Relaxed structures: I4/mmm BaO2(001) on F-43m BP(110)

6 cells of BaO2(001) on 6 of BP(110), with [100] along [1-1-1]; the film is strained by +3.4% and −2.5% in the plane and +0.0% along its normal. The learned potential PET-MAD placed the film on the substrate, for up to three pairs of terminations. DFT then relaxed up to 6 Å on each side of the interface, with the rest of the substrate held and the rest of the film rigid, and the same atoms of each slab alone.

The interface (84 B, 36 Ba, 72 O and 84 P atoms), relaxed in r2SCAN+rVV10:
276
Lattice="6.4021 4.527 0 -6.4021 9.0539 0 0 0 56" pbc="T T F"
P 0.001 1.087 6.874
P -3.201 5.614 6.874
P 0.001 5.614 6.874
P 3.201 5.614 6.874
P -3.201 10.141 6.874
P 0.001 10.141 6.874
B 1.602 2.029 7.345
B -1.599 6.556 7.345
B 1.602 6.556 7.345
B 4.803 6.556 7.345
B -1.6 11.083 7.345
B 1.602 11.083 7.345
B 0 0.004 8.592
P -1.6 3.427 8.615
P 1.601 3.427 8.615
P 4.802 3.427 8.615
B -3.201 4.531 8.592
B 0 4.531 8.592
B 3.201 4.531 8.592
P -4.801 7.954 8.615
P -1.6 7.954 8.615
P 1.601 7.954 8.615
B -3.201 9.058 8.592
B 0 9.058 8.592
P 0.001 1.128 10.213
B -1.6 2.262 10.226
B 1.602 2.262 10.226
P -3.2 5.655 10.213
P 0.001 5.655 10.213
P 3.202 5.655 10.213
B -4.801 6.789 10.226
B -1.599 6.789 10.226
B 1.601 6.789 10.226
P -3.2 10.182 10.213
P 0.001 10.182 10.213
B -1.599 11.316 10.226
B 0 0 11.819
P -1.601 3.395 11.819
P 1.6 3.395 11.819
P 4.802 3.395 11.819
B -3.201 4.527 11.819
B 0 4.527 11.819
B 3.201 4.527 11.819
P -4.802 7.922 11.819
P -1.601 7.922 11.819
P 1.6 7.922 11.819
B -3.201 9.054 11.819
B 0 9.054 11.819
P 0 1.132 13.419
B -1.6 2.264 13.419
B 1.6 2.264 13.419
P -3.201 5.659 13.419
P 0 5.659 13.419
P 3.201 5.659 13.419
B -4.802 6.79 13.419
B -1.6 6.79 13.419
B 1.601 6.79 13.419
P -3.201 10.186 13.419
P 0 10.186 13.419
B -1.6 11.317 13.419
B 0 0 15.02
P -1.601 3.395 15.02
P 1.6 3.395 15.02
P 4.802 3.395 15.02
B -3.201 4.527 15.02
B 0 4.527 15.02
B 3.201 4.527 15.02
P -4.802 7.922 15.02
P -1.601 7.922 15.02
P 1.6 7.922 15.02
B -3.201 9.054 15.02
B 0 9.054 15.02
P 0 1.132 16.621
B -1.6 2.264 16.621
B 1.6 2.264 16.621
P -3.201 5.659 16.621
P 0 5.659 16.621
P 3.201 5.659 16.621
B -4.802 6.79 16.621
B -1.6 6.79 16.621
B 1.601 6.79 16.621
P -3.201 10.186 16.621
P 0 10.186 16.621
B -1.6 11.317 16.621
B 0 0 18.221
P -1.601 3.395 18.221
P 1.6 3.395 18.221
P 4.802 3.395 18.221
B -3.201 4.527 18.221
B 0 4.527 18.221
B 3.201 4.527 18.221
P -4.802 7.922 18.221
P -1.601 7.922 18.221
P 1.6 7.922 18.221
B -3.201 9.054 18.221
B 0 9.054 18.221
P 0 1.132 19.822
B -1.6 2.264 19.822
B 1.6 2.264 19.822
P -3.201 5.659 19.822
P 0 5.659 19.822
P 3.201 5.659 19.822
B -4.802 6.79 19.822
B -1.6 6.79 19.822
B 1.601 6.79 19.822
P -3.201 10.186 19.822
P 0 10.186 19.822
B -1.6 11.317 19.822
B 0 0 21.422
P -1.601 3.395 21.422
P 1.6 3.395 21.422
P 4.802 3.395 21.422
B -3.201 4.527 21.422
B 0 4.527 21.422
B 3.201 4.527 21.422
P -4.802 7.922 21.422
P -1.601 7.922 21.422
P 1.6 7.922 21.422
B -3.201 9.054 21.422
B 0 9.054 21.422
P 0 1.133 23.024
B -1.601 2.266 23.022
B 1.6 2.265 23.027
P -3.201 5.661 23.025
P 0.001 5.661 23.026
P 3.201 5.661 23.024
B -4.801 6.792 23.026
B -1.6 6.792 23.027
B 1.601 6.793 23.028
P -3.201 10.187 23.025
P 0.001 10.187 23.026
B -1.601 11.318 23.026
P -1.601 3.393 24.63
P 1.602 3.391 24.638
B 0 4.521 24.621
B 3.201 4.519 24.617
P -4.801 7.918 24.637
P -1.599 7.921 24.637
P 1.602 7.918 24.642
B -3.201 9.047 24.62
B 0.002 9.049 24.623
B 3.201 9.05 24.621
P -1.601 12.445 24.636
B 0.001 13.573 24.618
P 0.001 1.158 26.23
B 1.603 2.256 26.243
P -3.199 5.686 26.239
P -0.002 5.68 26.242
P 3.204 5.673 26.236
B -1.6 6.79 26.241
B 1.604 6.779 26.247
B 4.801 6.782 26.224
P -3.2 10.199 26.244
P -0.002 10.208 26.244
B -1.603 11.311 26.241
B 1.601 11.314 26.246
B -0.007 4.27 27.504
B 3.206 4.277 27.517
B -3.202 8.79 27.512
B -0.006 8.813 27.526
B 3.209 8.808 27.501
B 0 13.346 27.503
P -1.603 3.311 27.948
P 1.599 3.335 27.968
P -1.596 7.845 27.987
P -4.814 7.861 27.978
P 1.604 7.87 27.958
P -1.59 12.387 27.969
O 1.662 5.565 30.609
O -3.68 6.322 30.637
O -0.495 8.605 30.626
O -5.776 9.354 30.597
O -1.542 3.327 30.671
O -2.589 11.621 30.674
Ba 0.069 11.254 31.338
Ba 1.138 2.935 31.381
Ba 4.332 5.213 31.392
Ba -1.016 5.971 31.362
Ba 2.187 8.207 31.397
Ba -3.141 8.97 31.409
O 1.667 5.559 32.095
O -3.653 6.306 32.123
O -0.456 8.652 32.108
O -5.834 9.357 32.084
O -1.542 3.352 32.16
O -2.628 11.604 32.157
O 1.127 2.936 34.026
O 4.332 5.211 34.024
O -0.996 5.981 34.023
O 2.185 8.211 34.026
O -3.147 8.967 34.025
O 0.069 11.252 34.022
Ba -1.537 3.326 34.768
Ba 1.659 5.578 34.76
Ba -3.675 6.331 34.76
Ba -0.471 8.608 34.764
Ba -5.809 9.355 34.763
Ba -2.603 11.62 34.765
O 1.128 2.943 35.503
O 4.329 5.206 35.503
O -1.006 5.961 35.503
O 2.195 8.224 35.503
O -3.14 8.979 35.503
O 0.061 11.242 35.503
O -1.538 3.321 37.418
O 1.663 5.584 37.418
O -3.672 6.338 37.418
O -0.471 8.602 37.418
O -5.806 9.356 37.418
O -2.605 11.62 37.418
Ba 1.129 2.944 38.163
Ba 4.33 5.207 38.163
Ba -1.005 5.962 38.163
Ba 2.196 8.225 38.163
Ba -3.139 8.98 38.163
Ba 0.062 11.243 38.163
O -1.539 3.32 38.909
O 1.662 5.583 38.909
O -3.673 6.338 38.909
O -0.472 8.601 38.909
O -5.807 9.356 38.909
O -2.606 11.619 38.909
O 1.129 2.943 40.824
O 4.33 5.207 40.824
O -1.005 5.961 40.824
O 2.196 8.225 40.824
O -3.139 8.979 40.824
O 0.062 11.243 40.824
Ba -1.538 3.321 41.569
Ba 1.663 5.585 41.569
Ba -3.672 6.339 41.569
Ba -0.471 8.603 41.569
Ba -5.806 9.357 41.569
Ba -2.605 11.62 41.569
O 1.128 2.943 42.315
O 4.329 5.206 42.315
O -1.006 5.961 42.315
O 2.195 8.224 42.315
O -3.14 8.979 42.315
O 0.061 11.242 42.315
O -1.538 3.321 44.23
O 1.663 5.584 44.23
O -3.672 6.338 44.23
O -0.471 8.602 44.23
O -5.806 9.356 44.23
O -2.605 11.62 44.23
Ba 1.125 2.939 44.964
Ba 4.326 5.203 44.964
Ba -1.009 5.957 44.964
Ba 2.192 8.221 44.964
Ba -3.144 8.975 44.964
Ba 0.057 11.239 44.964
O -1.543 3.322 45.709
O 1.658 5.585 45.709
O -3.677 6.34 45.709
O -0.476 8.603 45.709
O -5.811 9.358 45.709
O -2.61 11.621 45.709
O 1.124 2.937 47.598
O 4.325 5.201 47.598
O -1.01 5.955 47.598
O 2.191 8.219 47.598
O -3.144 8.973 47.598
O 0.057 11.236 47.598
Ba -1.543 3.308 48.335
Ba 1.658 5.572 48.335
Ba -3.677 6.326 48.335
Ba -0.476 8.59 48.335
Ba -5.811 9.344 48.335
Ba -2.61 11.608 48.335
O 1.124 2.932 49.093
O 4.325 5.196 49.093
O -1.01 5.95 49.093
O 2.191 8.214 49.093
O -3.144 8.968 49.093
O 0.057 11.232 49.093

The strained slab of I4/mmm BaO2(001) alone (36 Ba and 72 O atoms), relaxed in r2SCAN+rVV10:
108
Lattice="6.4021 4.527 0 -6.4021 9.0539 0 0 0 32" pbc="T T F"
O -1.536 3.319 6.761
O 1.665 5.582 6.761
O -3.67 6.337 6.761
O -0.469 8.6 6.761
O -5.804 9.355 6.761
O -2.603 11.618 6.761
Ba 1.133 2.941 7.532
Ba 4.333 5.205 7.532
Ba -1.002 5.958 7.532
Ba 2.198 8.223 7.532
Ba -3.136 8.976 7.532
Ba 0.065 11.241 7.532
O -1.536 3.32 8.25
O 1.665 5.584 8.25
O -3.67 6.338 8.25
O -0.47 8.602 8.25
O -5.804 9.356 8.25
O -2.603 11.62 8.25
O 1.131 2.947 10.159
O 4.332 5.21 10.159
O -1.003 5.965 10.159
O 2.198 8.228 10.159
O -3.137 8.983 10.159
O 0.065 11.246 10.159
Ba -1.535 3.322 10.896
Ba 1.666 5.586 10.896
Ba -3.67 6.34 10.896
Ba -0.468 8.603 10.896
Ba -5.803 9.358 10.896
Ba -2.602 11.621 10.896
O 1.133 2.946 11.637
O 4.334 5.21 11.637
O -1.001 5.965 11.637
O 2.2 8.228 11.637
O -3.135 8.982 11.637
O 0.066 11.246 11.637
O -1.533 3.324 13.552
O 1.668 5.588 13.552
O -3.667 6.342 13.552
O -0.466 8.606 13.552
O -5.801 9.36 13.552
O -2.6 11.624 13.552
Ba 1.134 2.948 14.297
Ba 4.335 5.211 14.297
Ba -1 5.966 14.297
Ba 2.201 8.229 14.297
Ba -3.134 8.984 14.297
Ba 0.067 11.247 14.297
O -1.534 3.324 15.043
O 1.667 5.587 15.043
O -3.668 6.342 15.043
O -0.467 8.605 15.043
O -5.802 9.36 15.043
O -2.601 11.623 15.043
O 1.134 2.947 16.958
O 4.335 5.21 16.958
O -1 5.965 16.958
O 2.201 8.229 16.958
O -3.134 8.983 16.958
O 0.067 11.246 16.958
Ba -1.533 3.325 17.703
Ba 1.668 5.588 17.703
Ba -3.667 6.343 17.703
Ba -0.466 8.606 17.703
Ba -5.801 9.361 17.703
Ba -2.6 11.624 17.703
O 1.133 2.946 18.449
O 4.334 5.21 18.449
O -1.001 5.965 18.449
O 2.2 8.228 18.449
O -3.135 8.982 18.449
O 0.066 11.246 18.449
O -1.533 3.324 20.364
O 1.668 5.588 20.364
O -3.667 6.342 20.364
O -0.466 8.606 20.364
O -5.801 9.36 20.364
O -2.6 11.624 20.364
Ba 1.13 2.943 21.098
Ba 4.331 5.207 21.098
Ba -1.005 5.961 21.098
Ba 2.197 8.225 21.098
Ba -3.138 8.979 21.098
Ba 0.062 11.242 21.098
O -1.538 3.326 21.843
O 1.663 5.589 21.843
O -3.672 6.344 21.843
O -0.471 8.607 21.843
O -5.806 9.362 21.843
O -2.605 11.625 21.843
O 1.129 2.941 23.732
O 4.33 5.204 23.732
O -1.005 5.959 23.732
O 2.196 8.222 23.732
O -3.139 8.977 23.732
O 0.062 11.24 23.732
Ba -1.538 3.312 24.469
Ba 1.663 5.576 24.469
Ba -3.672 6.33 24.469
Ba -0.471 8.594 24.469
Ba -5.806 9.348 24.469
Ba -2.605 11.611 24.469
O 1.129 2.936 25.227
O 4.33 5.2 25.227
O -1.005 5.954 25.227
O 2.196 8.218 25.227
O -3.139 8.972 25.227
O 0.062 11.236 25.227
